Relaxed point defects in Ge2Li4CdTeSe6 (Cc)

Each is one defect in a periodic cell, named by the atoms that it adds and removes. Nearby atoms may have rearranged, and its site needn't be the most stable one. Unless it was free, the lattice is the bulk crystal's, which may come from another functional.

One interstitial Te atom (Cd4Ge8Li16Se24Te5, charge -2), loosely relaxed in r2SCAN+rVV10:
57
Lattice="-9.1688 -3.5419 -0.0214 0.7462 0 -10.7189 9.1688 -10.6257 0.0214" pbc="T T T"
Se -5.147 -4.454 -10.524
Se 3.962 -8.175 -10.431
Ge -4.5 -2.25 -10.179
Ge 4.681 -5.974 -10.087
Se 7.987 -9.364 -9.877
Se -1.094 -5.629 -9.741
Cd -0.606 -1.311 -9.429
Cd -0.903 -8.19 -9.154
Te 2.572 -11.706 -9.01
Te 2.686 -4.572 -9.043
Se -2.884 -9.688 -8.384
Se -2.939 -1.906 -8.429
Li -5.681 -5.474 -8.292
Li 3.201 -9.08 -8.237
Li 7.055 -8.365 -7.73
Li -2.064 -4.32 -7.703
Se -3.444 -6.374 -7.599
Se 1.048 -1.292 -7.351
Se 1.033 -8.223 -7.285
Li 1.75 -13.104 -6.659
Li 1.807 -5.883 -6.66
Se 5.028 -9.261 -6.584
Li -3.493 -8.414 -6.254
Te -4.514 -4.026 -6.255
Se -0.245 -11.617 -6.075
Li 5.484 -11.637 -6.09
Se -0.231 -4.564 -5.954
Ge 0.297 -9.414 -5.392
Ge 0.28 -2.339 -5.36
Se 3.484 -12.552 -5.069
Se 3.705 -5.927 -5.015
Ge 4.241 -8.166 -4.696
Ge -4.581 -6.105 -4.66
Se -1.622 -8.428 -4.476
Se -1.703 -1.311 -4.546
Cd 7.986 -9.405 -3.956
Cd -1.132 -5.853 -3.801
Te 2.192 -9.435 -3.592
Te -7.099 -5.628 -3.541
Se 5.809 -8.369 -2.909
Li 2.863 -4.753 -2.897
Li 2.852 -12.195 -2.812
Se -3.347 -5.049 -2.738
Li -2.75 -2.627 -2.529
Li -2.613 -9.564 -2.372
Se 0.621 -12.881 -1.987
Se 0.839 -5.93 -2.016
Se 4.709 -11.749 -1.304
Li 1.316 -8.211 -1.272
Se -4.453 -8.272 -1.195
Li -7.931 -4.523 -1.193
Se -0.64 -2.594 -0.861
Li 5.183 -9.38 -0.679
Se -0.711 -9.518 -0.625
Li -3.912 -5.913 -0.443
Ge -0.106 -11.722 -0.078
Ge 0.035 -4.76 -0.14

One interstitial Te atom (Cd4Ge8Li16Se24Te5, charge -1, atomic moments summing to 0.6 μB), loosely relaxed in r2SCAN+rVV10:
57
Lattice="-9.1688 -3.5419 -0.0214 0.7462 0 -10.7189 9.1688 -10.6257 0.0214" pbc="T T T"
Se -5.149 -4.482 -10.588
Se 4.012 -8.172 -10.435
Ge 4.686 -5.962 -10.103
Ge -4.511 -2.292 -10.149
Se 7.97 -9.338 -9.855
Se -1.117 -5.672 -9.775
Cd -0.678 -1.287 -9.378
Cd -0.825 -8.239 -9.207
Te 2.581 -11.723 -9.002
Te 2.647 -4.672 -9.035
Li -5.783 -5.616 -8.46
Se -2.954 -2.058 -8.36
Se -2.926 -9.513 -8.34
Li 3.205 -9.062 -8.253
Li -1.951 -4.343 -7.78
Li 7.074 -8.217 -7.738
Se -3.461 -6.268 -7.552
Se 1.04 -8.223 -7.278
Se 1.037 -1.266 -7.347
Li 1.787 -13.064 -6.626
Se 5.053 -9.183 -6.626
Li 1.777 -5.909 -6.621
Te -4.75 -4.179 -6.31
Li 5.59 -11.528 -6.164
Li -3.535 -8.334 -6.153
Se -0.221 -11.626 -6.063
Se -0.229 -4.547 -5.947
Ge 0.307 -9.421 -5.389
Ge 0.297 -2.327 -5.357
Se 3.671 -12.55 -5.09
Se 3.67 -5.92 -4.99
Ge 4.249 -8.157 -4.708
Se -1.685 -1.315 -4.551
Se -1.612 -8.428 -4.465
Ge -4.64 -6.117 -4.547
Cd 7.977 -9.402 -3.959
Cd -1.13 -5.856 -3.806
Te 2.233 -9.5 -3.626
Te 2.029 -2.08 -3.475
Se 5.81 -8.364 -2.921
Li 2.83 -4.768 -2.874
Li 2.906 -12.306 -2.813
Se -3.341 -4.965 -2.798
Li -2.723 -2.553 -2.505
Li -2.616 -9.565 -2.365
Se 0.624 -12.889 -1.989
Se 0.813 -5.947 -2
Li 1.371 -8.243 -1.29
Se 4.711 -11.752 -1.245
Se -4.465 -8.257 -1.21
Li -7.99 -4.511 -1.152
Se -0.676 -2.595 -0.807
Se -0.679 -9.541 -0.651
Li 5.208 -9.373 -0.694
Li -3.897 -5.892 -0.524
Ge -0.097 -11.745 -0.071
Ge 0.007 -4.766 -0.137

One interstitial Cd atom (Cd5Ge8Li16Se24Te4, charge +2), loosely relaxed in r2SCAN+rVV10:
57
Lattice="-9.1688 -3.5419 -0.0214 0.7462 0 -10.7189 9.1688 -10.6257 0.0214" pbc="T T T"
Se 4.016 -8.222 -10.477
Se -5.138 -4.599 -10.489
Ge 4.698 -6.025 -10.174
Ge -4.551 -2.31 -10.184
Se 7.906 -9.315 -9.857
Se -1.27 -5.85 -9.936
Cd -0.764 -8.429 -9.398
Cd -0.753 -1.22 -9.443
Te 2.494 -5.005 -9.055
Te 2.564 -11.762 -9.033
Se -2.994 -9.33 -8.375
Cd -6.12 -5.943 -8.405
Se -2.98 -2.205 -8.371
Li 3.222 -9.065 -8.27
Li -2.09 -4.563 -7.904
Li 6.857 -8.136 -7.759
Se 0.99 -8.304 -7.389
Li -4.91 -3.475 -7.409
Se 0.964 -1.112 -7.328
Se -4.083 -5.804 -6.652
Li 1.626 -12.955 -6.575
Se 5.027 -9.483 -6.644
Li 1.679 -6.082 -6.548
Li -3.608 -8.33 -6.164
Se -0.367 -11.629 -6.102
Se -0.269 -4.556 -6.14
Li 5.655 -11.786 -6.018
Ge 0.236 -9.441 -5.484
Ge 0.276 -2.39 -5.428
Se 3.677 -6.062 -5.136
Se -5.5 -2.529 -5.137
Ge 4.272 -8.294 -4.801
Ge -4.927 -4.761 -4.679
Se -1.67 -8.437 -4.537
Se -1.57 -1.34 -4.465
Cd -1.143 -5.912 -4.024
Cd 8.016 -9.362 -3.918
Te 2.177 -9.503 -3.725
Te 2.232 -2.559 -3.69
Li 2.8 -12.116 -2.951
Se 5.765 -8.47 -2.962
Se -3.344 -4.923 -2.962
Li 2.894 -5.264 -2.939
Li -2.657 -9.656 -2.442
Li -2.591 -2.568 -2.414
Se 0.652 -5.965 -2.055
Se 0.676 -13.068 -1.998
Li -7.793 -4.741 -1.393
Se 4.671 -11.875 -1.315
Se -4.528 -8.322 -1.293
Li 1.358 -8.262 -1.344
Se -0.636 -9.7 -0.813
Li -3.995 -5.957 -0.758
Se -0.603 -2.601 -0.753
Li 5.172 -9.471 -0.747
Ge -0.141 -4.831 -0.169
Ge -0.103 -11.881 -0.129

One interstitial Cd atom (Cd5Ge8Li16Se24Te4, charge +1, atomic moments summing to 0.6 μB), relaxed in r2SCAN+rVV10:
57
Lattice="-9.1688 -3.5419 -0.0214 0.7462 0 -10.7189 9.1688 -10.6257 0.0214" pbc="T T T"
Se 4.033 -8.254 -10.463
Se -5.112 -4.579 -10.498
Ge 4.709 -6.055 -10.151
Ge -4.525 -2.292 -10.189
Se 7.892 -9.294 -9.909
Se -1.289 -5.825 -9.938
Cd -0.729 -1.207 -9.479
Cd -0.791 -8.396 -9.386
Te 2.582 -11.734 -9.04
Te 2.497 -5.028 -9.043
Cd -6.136 -5.933 -8.425
Se -2.967 -2.18 -8.366
Se -2.985 -9.373 -8.344
Li 3.22 -9.076 -8.264
Li -2.093 -4.554 -7.858
Li 6.901 -8.18 -7.758
Li -4.942 -3.481 -7.458
Se 0.978 -1.061 -7.471
Se 0.985 -8.337 -7.382
Se -4.108 -5.817 -6.653
Li 1.612 -12.971 -6.642
Se 5.026 -9.472 -6.633
Li 1.626 -6.091 -6.541
Li -3.62 -8.313 -6.161
Se -0.37 -11.661 -6.056
Se -0.27 -4.557 -6.148
Li 5.608 -11.802 -5.997
Ge 0.225 -9.465 -5.471
Ge 0.306 -2.328 -5.386
Se 3.644 -6.045 -5.151
Se -5.547 -2.574 -5.172
Ge 4.269 -8.266 -4.802
Ge -4.974 -4.81 -4.65
Se -1.669 -8.435 -4.532
Se -1.689 -1.354 -4.411
Cd -1.125 -5.884 -4.067
Cd 7.962 -9.443 -3.888
Te 2.186 -9.501 -3.727
Te 2.317 -2.6 -3.489
Li 2.829 -12.125 -2.995
Se 5.762 -8.378 -2.963
Se -3.315 -4.917 -2.986
Li 2.909 -5.269 -2.92
Li -2.614 -9.607 -2.422
Li -2.585 -2.59 -2.402
Se 0.651 -5.996 -2.053
Se 0.69 -13.03 -2.009
Se 4.695 -11.885 -1.35
Li -7.788 -4.697 -1.37
Se -4.51 -8.348 -1.259
Li 1.386 -8.269 -1.339
Se -0.619 -9.666 -0.788
Li 5.177 -9.485 -0.805
Li -4.008 -5.947 -0.807
Se -0.591 -2.619 -0.784
Ge -0.137 -4.842 -0.178
Ge -0.092 -11.86 -0.129

One interstitial Ge atom (Cd4Ge9Li16Se24Te4, charge +4), relaxed in r2SCAN+rVV10:
57
Lattice="-9.1688 -3.5419 -0.0214 0.7462 0 -10.7189 9.1688 -10.6257 0.0214" pbc="T T T"
Se 3.985 -8.083 -10.467
Ge -4.493 -2.197 -10.17
Se -5.08 -4.462 -10.137
Ge 4.879 -6.023 -9.989
Se -1.064 -5.829 -9.87
Se 8.011 -9.323 -9.732
Cd -0.815 -1.286 -9.615
Te 2.919 -4.191 -9.441
Cd -0.624 -8.426 -9.289
Te 2.62 -11.638 -8.976
Se -2.972 -2.054 -8.304
Se -2.834 -9.363 -8.218
Li 3.309 -9.024 -8.239
Li -2.247 -4.464 -8.12
Li -5.161 -3.644 -7.669
Li 6.995 -8.192 -7.635
Se 1.044 -1.396 -7.407
Se 1.108 -8.257 -7.314
Ge 2.673 -3.229 -6.922
Li 1.54 -13.049 -6.713
Se -4.211 -5.91 -6.673
Se 5.087 -9.459 -6.59
Li 1.449 -6.051 -6.315
Se -0.576 -4.525 -6.119
Se -0.29 -11.593 -5.979
Li -3.565 -8.418 -6.03
Li 5.507 -11.825 -5.946
Ge 0.33 -9.398 -5.412
Ge -0.029 -2.332 -5.426
Se -5.639 -2.65 -5.176
Se 3.591 -6.027 -5.037
Ge 4.284 -8.278 -4.788
Ge -4.975 -4.8 -4.637
Se -1.598 -8.383 -4.506
Se -1.686 -1.147 -4.386
Te 2.22 -3.03 -4.129
Cd -1.162 -5.879 -3.872
Cd 8.04 -9.168 -3.737
Te 2.239 -9.47 -3.622
Li 2.861 -12.117 -2.927
Se 5.72 -8.29 -2.886
Se -3.442 -4.966 -2.893
Li -2.711 -2.571 -2.45
Li -2.585 -9.501 -2.427
Li 3.343 -6.467 -2.424
Se 0.793 -5.863 -2.081
Se 0.738 -13.051 -1.921
Se 4.73 -11.74 -1.295
Li 1.201 -8.203 -1.263
Se -4.609 -8.213 -1.136
Li -7.759 -4.608 -0.953
Se -0.591 -2.577 -0.945
Se -0.686 -9.703 -0.745
Li 5.251 -9.386 -0.621
Li -3.996 -5.81 -0.549
Ge -0.068 -4.747 -0.227
Ge -0.034 -11.854 -0.048

One interstitial Ge atom (Cd4Ge9Li16Se24Te4, charge +2), loosely relaxed in r2SCAN+rVV10:
57
Lattice="-9.1688 -3.5419 -0.0214 0.7462 0 -10.7189 9.1688 -10.6257 0.0214" pbc="T T T"
Se -5.093 -4.495 -10.38
Se 4.136 -8.02 -10.336
Ge -4.507 -2.25 -10.139
Ge 4.688 -5.793 -10.026
Se 7.97 -9.236 -9.864
Cd -0.831 -8.399 -9.867
Se -1.142 -5.749 -9.745
Cd -0.726 -1.18 -9.387
Te 2.587 -11.653 -9.06
Te 2.664 -4.543 -8.942
Se -2.817 -9.237 -8.255
Li 3.257 -9.012 -8.251
Se -2.968 -2.029 -8.349
Li -5.865 -5.414 -8.236
Li -2.363 -4.347 -7.76
Li 6.98 -8.146 -7.718
Se 0.905 -8.317 -7.452
Se 1.048 -1.187 -7.361
Ge -1.512 -7.024 -6.979
Li 1.776 -13.045 -6.71
Li 1.773 -6.012 -6.718
Se 5.057 -9.399 -6.606
Se -4.066 -5.962 -6.56
Se -0.265 -11.68 -6.053
Se -0.25 -4.559 -6.082
Li 5.576 -11.796 -6.048
Li -3.852 -8.477 -5.979
Ge 0.377 -9.519 -5.459
Ge 0.312 -2.3 -5.441
Se -5.462 -2.553 -5.137
Se 3.481 -6.13 -4.942
Ge 4.278 -8.314 -4.72
Ge -4.853 -4.739 -4.682
Se -1.539 -8.274 -4.627
Se -1.609 -1.38 -4.483
Cd 8.043 -9.452 -3.888
Cd -1.002 -5.649 -3.788
Te 2.258 -9.644 -3.679
Te 2.244 -2.477 -3.667
Li 2.887 -12.323 -2.923
Se 5.835 -8.406 -2.942
Se -3.319 -4.896 -2.889
Li 2.968 -5.074 -2.753
Li -2.712 -9.594 -2.455
Li -2.647 -2.504 -2.358
Se 0.704 -13.132 -1.986
Se 0.764 -5.943 -1.872
Se 4.662 -11.748 -1.281
Li 1.551 -8.263 -1.298
Li -7.711 -4.754 -1.261
Se -0.515 -9.718 -1.053
Se -4.361 -8.162 -1.136
Li 5.223 -9.373 -0.703
Se -0.608 -2.571 -0.748
Li -3.936 -5.745 -0.595
Ge -0.025 -11.871 -0.155
Ge 0.011 -4.708 -0.019

One interstitial Ge atom (Cd4Ge9Li16Se24Te4, charge +3, atomic moments summing to 0.6 μB), relaxed in r2SCAN+rVV10:
57
Lattice="-9.1688 -3.5419 -0.0214 0.7462 0 -10.7189 9.1688 -10.6257 0.0214" pbc="T T T"
Se 3.961 -7.956 -10.553
Se -5.154 -4.494 -10.196
Ge -4.495 -2.247 -10.184
Ge 4.827 -5.85 -10.105
Se -1.11 -5.841 -9.896
Se 8.015 -9.343 -9.746
Te 2.839 -4.146 -9.472
Cd -0.739 -1.292 -9.412
Cd -0.672 -8.431 -9.318
Te 2.635 -11.661 -8.974
Se -2.922 -9.278 -8.269
Li 3.281 -8.969 -8.337
Se -2.976 -2.171 -8.32
Li -2.191 -4.55 -8.018
Li 6.95 -8.113 -7.708
Li -5.226 -3.785 -7.689
Se 1.077 -8.241 -7.331
Se 1.115 -1.445 -7.307
Ge 2.657 -3.471 -6.786
Li 1.545 -13.065 -6.7
Se 5.06 -9.445 -6.67
Se -4.235 -5.953 -6.595
Li 1.461 -6.09 -6.199
Se -0.502 -4.506 -6.054
Li 5.525 -11.816 -6.041
Se -0.321 -11.598 -6.028
Li -3.537 -8.418 -5.986
Ge 0.333 -9.418 -5.435
Ge 0.069 -2.324 -5.305
Se -5.601 -2.607 -5.218
Se 3.626 -6.036 -4.973
Ge 4.293 -8.298 -4.825
Ge -5.003 -4.773 -4.619
Se -1.57 -8.413 -4.463
Se -1.711 -1.157 -4.432
Cd -1.19 -5.882 -3.861
Cd 8.068 -9.223 -3.774
Te 2.248 -9.493 -3.655
Te 2.184 -2.765 -3.737
Li 2.867 -12.141 -2.963
Se 5.735 -8.383 -2.929
Se -3.416 -4.861 -2.901
Li -2.553 -9.608 -2.406
Li 3.368 -6.396 -2.386
Li -2.702 -2.477 -2.435
Se 0.79 -5.771 -2.096
Se 0.751 -13.079 -1.941
Se 4.684 -11.714 -1.285
Se -4.384 -8.206 -1.267
Li 1.176 -8.155 -1.336
Li -7.714 -4.743 -1.192
Se -0.672 -2.536 -0.843
Se -0.646 -9.736 -0.739
Li 5.215 -9.35 -0.604
Li -4.033 -5.799 -0.617
Ge -0.107 -4.722 -0.211
Ge -0.01 -11.895 -0.052

One interstitial Ge atom (Cd4Ge9Li16Se24Te4, charge +1, atomic moments summing to 0.6 μB), relaxed in r2SCAN+rVV10:
57
Lattice="-9.1688 -3.5419 -0.0214 0.7462 0 -10.7189 9.1688 -10.6257 0.0214" pbc="T T T"
Se 4.032 -8.133 -10.451
Se -5.065 -4.506 -10.339
Ge 4.64 -5.923 -10.093
Ge -4.492 -2.256 -10.115
Se 7.952 -9.235 -9.877
Cd -0.889 -8.45 -9.761
Se -1.168 -5.776 -9.76
Cd -0.673 -1.156 -9.323
Te 2.585 -11.661 -9.054
Te 2.658 -4.615 -8.96
Se -2.942 -9.303 -8.328
Li 3.276 -9.024 -8.284
Se -2.948 -2.008 -8.332
Li -5.851 -5.477 -8.206
Li -2.384 -4.348 -7.789
Li 6.973 -8.128 -7.725
Se 0.931 -8.373 -7.478
Se 1.108 -1.12 -7.357
Ge -1.438 -6.927 -6.911
Li 1.809 -13.02 -6.673
Li 1.736 -6.055 -6.75
Se 5.052 -9.394 -6.612
Se -4.023 -5.954 -6.509
Se -0.271 -11.7 -6.051
Se -0.305 -4.666 -6.13
Li 5.612 -11.77 -6.016
Li -3.778 -8.478 -6.015
Ge 0.359 -9.53 -5.477
Ge 0.343 -2.307 -5.433
Se -5.42 -2.527 -5.123
Se 3.488 -6.105 -5.006
Ge 4.266 -8.288 -4.738
Se -1.518 -8.289 -4.58
Ge -4.812 -4.715 -4.632
Se -1.609 -1.325 -4.462
Cd 8.019 -9.432 -3.87
Cd -0.984 -5.637 -3.792
Te 2.251 -9.633 -3.7
Te 2.311 -2.398 -3.587
Li 2.895 -12.319 -2.922
Se 5.811 -8.358 -2.947
Li 2.949 -5.009 -2.832
Se -3.254 -4.834 -2.849
Li -2.708 -9.561 -2.459
Li -2.585 -2.447 -2.364
Se 0.704 -13.114 -1.972
Se 0.777 -5.897 -1.879
Li 1.452 -8.243 -1.383
Se 4.669 -11.778 -1.275
Se -4.422 -8.221 -1.172
Li -7.692 -4.734 -1.224
Se -0.563 -9.701 -1.009
Li 5.209 -9.398 -0.732
Se -0.6 -2.55 -0.705
Li -3.963 -5.804 -0.631
Ge -0.038 -11.854 -0.145
Ge -0.014 -4.71 -0.005

Se in place of one Li atom (Cd4Ge8Li15Se25Te4, charge +1), loosely relaxed in r2SCAN+rVV10:
56
Lattice="-9.1688 -3.5419 -0.0214 0.7462 0 -10.7189 9.1688 -10.6257 0.0214" pbc="T T T"
Se -5.131 -4.63 -10.539
Se 4.04 -8.168 -10.331
Ge -4.479 -2.416 -10.243
Ge 4.672 -5.943 -10.036
Se 7.947 -9.33 -9.848
Se -1.225 -5.742 -9.831
Cd -0.865 -1.317 -9.361
Cd -0.773 -8.31 -9.309
Te 2.636 -11.789 -9.089
Te 2.616 -4.648 -8.997
Se -3.125 -2.111 -8.354
Se -2.945 -9.346 -8.262
Li -5.948 -5.49 -8.338
Li 3.231 -9.218 -8.236
Li 7.112 -8.105 -7.793
Li -2.303 -4.445 -7.813
Se 0.972 -1.16 -7.387
Se 1.088 -8.244 -7.349
Li 1.764 -13.038 -6.794
Se -4.102 -5.897 -6.694
Li 1.707 -5.919 -6.675
Se 5.151 -9.351 -6.485
Se -0.184 -11.605 -6.07
Li -3.58 -8.282 -6.078
Se -0.35 -4.518 -6.1
Ge 0.325 -9.378 -5.452
Ge 0.339 -2.367 -5.496
Se 5.557 -11.504 -5.233
Se 3.625 -5.966 -5.062
Se -5.645 -2.625 -5.023
Ge -4.844 -4.84 -4.789
Ge 4.261 -8.144 -4.609
Se -1.586 -8.416 -4.491
Se -1.385 -1.223 -4.181
Cd -1.069 -5.868 -3.939
Cd 8.069 -9.097 -3.835
Te 2.221 -2.454 -3.676
Te 2.235 -9.503 -3.647
Se -3.335 -4.952 -2.977
Li 2.862 -12.148 -2.857
Se 5.808 -8.313 -2.833
Li 2.891 -5.102 -2.832
Li -2.574 -9.521 -2.327
Li -2.626 -2.645 -2.271
Se 0.686 -12.969 -1.959
Se 0.7 -5.947 -1.951
Se 4.729 -11.831 -1.326
Li -7.819 -4.665 -1.337
Se -4.481 -8.315 -1.193
Li 1.421 -8.233 -1.236
Se -0.609 -9.615 -0.704
Li 5.174 -9.45 -0.655
Li -3.957 -5.926 -0.708
Se -0.61 -2.582 -0.728
Ge -0.079 -11.815 -0.055
Ge -0.051 -4.77 -0.055

Se in place of one Li atom (Cd4Ge8Li15Se25Te4, charge +3), loosely relaxed in r2SCAN+rVV10:
56
Lattice="-9.1688 -3.5419 -0.0214 0.7462 0 -10.7189 9.1688 -10.6257 0.0214" pbc="T T T"
Ge 0.646 -11.773 -10.632
Se -5.192 -4.505 -10.519
Se 4.029 -8.108 -10.372
Ge 4.712 -5.907 -10.071
Ge -4.534 -2.147 -10.128
Se -1.219 -5.728 -9.905
Se 7.905 -9.281 -9.802
Cd -0.746 -8.331 -9.366
Cd -0.871 -1.171 -9.135
Te 2.645 -4.64 -9.004
Te 2.606 -11.688 -8.922
Se -2.942 -9.223 -8.293
Se -3.034 -2.412 -8.335
Li 3.31 -8.952 -8.161
Li -6.039 -5.56 -8.24
Li 6.919 -8.027 -7.683
Li -2.181 -4.742 -7.702
Se 1.035 -8.23 -7.367
Se 1.004 -1.131 -7.28
Li 1.796 -5.979 -6.668
Li 1.801 -13.052 -6.571
Se 5.137 -9.456 -6.56
Se -4.198 -5.913 -6.606
Se -0.172 -11.579 -6.175
Se -0.219 -4.585 -6.07
Li 5.589 -11.883 -6.046
Li -3.587 -8.31 -6.039
Ge 0.307 -9.38 -5.457
Ge 0.256 -2.386 -5.452
Se 3.681 -6.06 -5.073
Se -5.503 -2.484 -5.007
Ge 4.305 -8.286 -4.727
Ge -4.801 -4.667 -4.749
Se -1.61 -8.456 -4.473
Se -1.563 -1.36 -4.409
Cd 7.878 -9.371 -4.252
Cd -1.127 -5.92 -3.967
Te 2.334 -2.641 -3.76
Te 2.206 -9.458 -3.669
Li 2.993 -12.015 -2.894
Se 5.853 -8.461 -2.929
Se -3.307 -4.873 -2.944
Li 2.998 -5.437 -2.789
Li -2.612 -9.654 -2.401
Li -2.635 -2.524 -2.424
Se 0.695 -12.832 -1.989
Se 0.692 -5.917 -1.994
Se -7.81 -4.59 -1.435
Li 1.412 -8.208 -1.264
Se 4.778 -11.726 -1.213
Se -4.433 -8.31 -1.239
Se -0.6 -9.669 -0.778
Li -3.922 -5.957 -0.797
Li 5.174 -9.297 -0.685
Se -0.699 -2.574 -0.58
Ge 0.024 -4.844 -0.048

Se in place of one Li atom (Cd4Ge8Li15Se25Te4, charge -1), loosely relaxed in r2SCAN+rVV10:
56
Lattice="-9.1688 -3.5419 -0.0214 0.7462 0 -10.7189 9.1688 -10.6257 0.0214" pbc="T T T"
Se -5.079 -4.56 -10.499
Se 4.101 -8.158 -10.39
Ge -4.417 -2.331 -10.197
Ge 4.702 -5.928 -10.084
Se 7.991 -9.354 -9.855
Se -1.228 -5.663 -9.772
Cd -0.722 -8.244 -9.308
Cd -0.731 -1.317 -9.284
Te 2.647 -11.72 -9.125
Te 2.644 -4.652 -9.024
Se -2.892 -9.354 -8.333
Li -5.88 -5.506 -8.326
Se -3.037 -2.018 -8.312
Li 3.34 -9.137 -8.2
Li 7.075 -8.173 -7.726
Li -2.266 -4.338 -7.678
Se 1.12 -8.236 -7.359
Se 1.123 -1.153 -7.36
Li 2.017 -12.903 -6.691
Li 1.83 -5.938 -6.632
Se -4.085 -5.806 -6.611
Se 5.152 -9.454 -6.526
Li -3.508 -8.208 -6.205
Se -0.217 -4.549 -6.153
Se -0.112 -11.617 -6.065
Ge 0.363 -9.398 -5.453
Ge 0.369 -2.35 -5.453
Se 4.031 -11.888 -5.386
Se 3.812 -5.923 -5.103
Ge 4.397 -8.167 -4.768
Se -1.594 -1.348 -4.686
Se -1.585 -8.412 -4.565
Ge -4.922 -5.077 -4.576
Se -6.29 -3.181 -4.502
Cd 8.088 -9.476 -3.963
Cd -1.052 -5.866 -4.034
Te 2.186 -9.121 -3.6
Te 2.2 -2.881 -3.593
Li 2.977 -11.713 -3.005
Se 5.917 -8.345 -2.941
Se -3.243 -4.922 -2.927
Li 2.901 -5.513 -2.832
Li -2.556 -2.476 -2.559
Li -2.572 -9.536 -2.418
Se 0.767 -12.864 -2.033
Se 0.609 -6.011 -1.897
Li -7.68 -4.619 -1.476
Se 4.787 -11.815 -1.327
Se -4.499 -8.291 -1.26
Li 1.346 -8.227 -1.08
Se -0.586 -2.507 -0.77
Se -0.666 -9.603 -0.714
Li 5.266 -9.426 -0.741
Li -3.92 -5.886 -0.7
Ge -0.066 -11.817 -0.105
Ge -0.072 -4.696 -0.073

Se in place of one Li atom (Cd4Ge8Li15Se25Te4, charge -3), loosely relaxed in r2SCAN+rVV10:
56
Lattice="-9.1688 -3.5419 -0.0214 0.7462 0 -10.7189 9.1688 -10.6257 0.0214" pbc="T T T"
Se -5.15 -4.42 -10.651
Se 3.834 -8.02 -10.45
Ge -4.436 -2.256 -10.168
Ge 4.62 -5.841 -9.963
Se 8.029 -9.446 -9.912
Se -1.168 -5.686 -9.73
Cd -0.848 -8.182 -9.286
Cd -0.63 -1.457 -9.267
Te 2.63 -11.658 -9.042
Te 2.882 -4.434 -8.687
Se -2.764 -9.746 -8.456
Se -2.946 -2.283 -8.363
Li -5.456 -5.355 -8.34
Li 3.241 -8.994 -8.236
Li 7.039 -8.478 -7.725
Se -2.994 -5.953 -7.618
Se 1.034 -8.18 -7.297
Se 1.163 -1.061 -7.32
Li 1.877 -12.969 -6.618
Se 5.02 -9.55 -6.567
Li 1.698 -5.807 -6.568
Li -3.341 -8.324 -6.513
Se -0.414 -4.293 -6.292
Li 5.676 -11.939 -6.085
Se -0.186 -11.627 -6.068
Se -4.911 -6.336 -6.061
Ge 0.268 -9.382 -5.434
Ge 0.403 -2.281 -5.422
Se 3.86 -6.04 -5.183
Se -5.413 -2.481 -5.011
Ge 4.279 -8.268 -4.743
Se -1.704 -8.458 -4.564
Se -1.551 -1.256 -4.494
Ge -4.954 -4.7 -4.377
Cd -1.165 -5.823 -4.302
Cd 8.054 -9.356 -3.908
Te 2.197 -9.5 -3.65
Te 2.052 -2.273 -3.338
Li 2.942 -5.01 -3.03
Li 2.971 -12.074 -2.891
Se 5.825 -8.402 -2.915
Se -3.183 -4.839 -2.827
Se 0.71 -5.933 -2.532
Li -2.683 -9.541 -2.365
Li -2.471 -2.451 -2.331
Se 0.737 -12.833 -2.003
Li 1.278 -8.053 -1.46
Se 4.78 -11.667 -1.248
Se -4.534 -8.235 -1.177
Li -8.036 -4.482 -1.161
Se -0.666 -9.553 -0.715
Se -0.566 -2.645 -0.7
Li 5.118 -9.249 -0.61
Li -3.876 -5.865 -0.527
Ge 0.235 -4.964 -0.151
Ge -0.082 -11.739 -0.077

Se in place of one Li atom (Cd4Ge8Li15Se25Te4, charge +2, atomic moments summing to 0.6 μB), loosely relaxed in r2SCAN+rVV10:
56
Lattice="-9.1688 -3.5419 -0.0214 0.7462 0 -10.7189 9.1688 -10.6257 0.0214" pbc="T T T"
Se -5.133 -4.616 -10.47
Se 4.027 -8.144 -10.338
Ge -4.561 -2.385 -10.189
Ge 4.657 -5.923 -10.038
Se 7.941 -9.286 -9.866
Se -1.229 -5.748 -9.844
Cd -0.803 -1.233 -9.406
Cd -0.766 -8.31 -9.317
Te 2.603 -11.754 -9.028
Te 2.598 -4.641 -8.996
Se -3.008 -2.248 -8.361
Se -2.951 -9.307 -8.276
Li 3.197 -9.151 -8.25
Li -5.988 -5.522 -8.308
Li 7.163 -8.032 -7.81
Li -2.276 -4.606 -7.766
Se 0.962 -1.136 -7.363
Se 1.064 -8.225 -7.334
Li 1.782 -13.037 -6.724
Se -4.14 -5.953 -6.677
Li 1.721 -5.917 -6.664
Se 5.149 -9.245 -6.568
Se -0.167 -11.602 -6.074
Li -3.549 -8.315 -6.058
Se -0.341 -4.537 -6.07
Se 5.603 -11.569 -5.609
Ge 0.326 -2.38 -5.504
Ge 0.326 -9.377 -5.442
Se 3.647 -5.979 -5.062
Se -5.543 -2.609 -5.013
Ge -4.828 -4.878 -4.772
Ge 4.258 -8.155 -4.604
Se -1.582 -8.435 -4.463
Se -1.484 -1.22 -4.264
Cd -1.073 -5.891 -3.902
Cd 8.101 -9.095 -3.848
Te 2.251 -9.51 -3.653
Te 2.178 -2.402 -3.661
Se -3.345 -4.975 -2.952
Se 5.816 -8.384 -2.851
Li 2.889 -12.132 -2.828
Li 2.888 -5.112 -2.836
Li -2.602 -9.557 -2.325
Li -2.678 -2.646 -2.269
Se 0.707 -12.995 -1.964
Se 0.707 -5.934 -1.942
Li -7.826 -4.674 -1.274
Se 4.727 -11.804 -1.229
Se -4.494 -8.307 -1.199
Li 1.419 -8.221 -1.242
Se -0.632 -2.579 -0.753
Se -0.604 -9.61 -0.723
Li -3.969 -5.93 -0.683
Li 5.148 -9.401 -0.642
Ge -0.072 -11.803 -0.089
Ge -0.057 -4.764 -0.052
